Relaxed crystal structures

LiLa2SbO6 (R-3), relaxed in r2SCAN:
{"group": "R-3", "cell": {"a": 5.686, "c": 13.543}, "sites": [["Sb", "3a", 0, 0, 0], ["Li", "3b", 0, 0, 0.5], ["La", "6c", 0, 0, 0.2498], ["O", "18f", 0.5863, 0.0152, 0.2506]]}

LiLa2SbO6 (C2/m), relaxed in r2SCAN:
{"group": "I2/m", "cell": {"a": 5.662, "b": 5.585, "c": 8.026, "beta": 90.02}, "sites": [["Li", "2a", 0, 0, 0], ["Sb", "2c", 0, 0, 0.5], ["La", "4i", 0.4878, 0, 0.7492], ["O", "4i", 0.094, 0, 0.2621], ["O", "8j", 0.7598, 0.2457, 0.448]]}

LiLa2SbO6 (C2/m), relaxed in r2SCAN:
{"group": "C2/m", "cell": {"a": 9.82, "b": 5.585, "c": 5.662, "beta": 125.18}, "sites": [["Li", "2a", 0, 0, 0], ["La", "4i", 0.2507, 0, 0.7386], ["Sb", "2d", 0, 0.5, 0.5], ["O", "4i", 0.2622, 0, 0.1682], ["O", "8j", 0.0521, 0.2543, 0.3119]]}

La2O3 (P63/mmc), relaxed in r2SCAN:
{"group": "P6_3/mmc", "cell": {"a": 3.87, "c": 12.986}, "sites": [["La", "4f", "1/3", "2/3", 0.1219], ["O", "4f", "1/3", "2/3", 0.9326], ["O", "2b", 0, 0, 0.25]]}

La2O3 (Cmc21), relaxed in r2SCAN:
{"group": "Cmc2_1", "cell": {"a": 3.783, "b": 6.954, "c": 12.955}, "sites": [["La", "4a", 0, 0.409, 0.1219], ["La", "4a", 0, 0.7329, 0.8777], ["O", "4a", 0, 0.4003, 0.9326], ["O", "4a", 0, 0.7217, 0.0681], ["O", "4a", 0, -0.0298, 0.2548]]}

La2O3 (Cmc21), relaxed in r2SCAN:
{"group": "Cmc2_1", "cell": {"a": 3.9, "b": 6.846, "c": 49.784}, "sites": [["La", "4a", 0, 0.407, 0.8462], ["La", "4a", 0, 0.4014, 0.9696], ["La", "4a", 0, 0.3952, 0.0931], ["La", "4a", 0, 0.3978, 0.2168], ["La", "4a", 0, 0.7445, 0.7833], ["La", "4a", 0, 0.7332, 0.907], ["La", "4a", 0, 0.7271, 0.0304], ["La", "4a", 0, 0.7209, 0.1539], ["O", "4a", 0, 0.4038, 0.797], ["O", "4a", 0, 0.4021, 0.9203], ["O", "4a", 0, 0.396, 0.0437], ["O", "4a", 0, 0.39, 0.1674], ["O", "4a", 0, 0.7386, 0.8327], ["O", "4a", 0, 0.7325, 0.9563], ["O", "4a", 0, 0.7264, 0.0797], ["O", "4a", 0, 0.7168, 0.2029], ["O", "4a", 0, 0.0706, 0.8765], ["O", "4a", 0, 0.0643, 0], ["O", "4a", 0, 0.0583, 0.1234], ["O", "4a", 0, 0.9858, 0.2499]]}

Li4La7Sb5O24 (R3), relaxed in r2SCAN:
{"group": "R3", "cell": {"a": 11.301, "c": 13.874}, "sites": [["Sb", "3a", 0, 0, 0], ["Sb", "9b", 0.4985, 0.001, 0.0021], ["Li", "3a", 0, 0, 0.523], ["Li", "9b", 0.5056, 0.0055, 0.5076], ["Sb", "3a", 0, 0, 0.3075], ["La", "9b", 0.5089, 0.0156, 0.2506], ["La", "3a", 0, 0, 0.7478], ["La", "9b", 0.4824, -0.0241, 0.7598], ["O", "9b", 0.6954, 0.9694, 0.2373], ["O", "9b", 0.2282, 1.004, 0.265], ["O", "9b", 0.7345, 0.4969, 0.2511], ["O", "9b", 0.199, 0.5041, 0.2681], ["O", "9b", 0.3033, 0.0287, 0.7697], ["O", "9b", 0.7807, 0.0051, 0.7472], ["O", "9b", 0.2596, 0.4945, 0.7398], ["O", "9b", 0.7961, 0.4889, 0.7358]]}

LiLa2SbO6 (R-3), relaxed in PBEsol:
{"group": "R-3", "cell": {"a": 5.667, "c": 13.443}, "sites": [["Sb", "3a", 0, 0, 0], ["Li", "3b", 0, 0, 0.5], ["La", "6c", 0, 0, 0.2498], ["O", "18f", 0.5875, 0.0134, 0.2499]]}
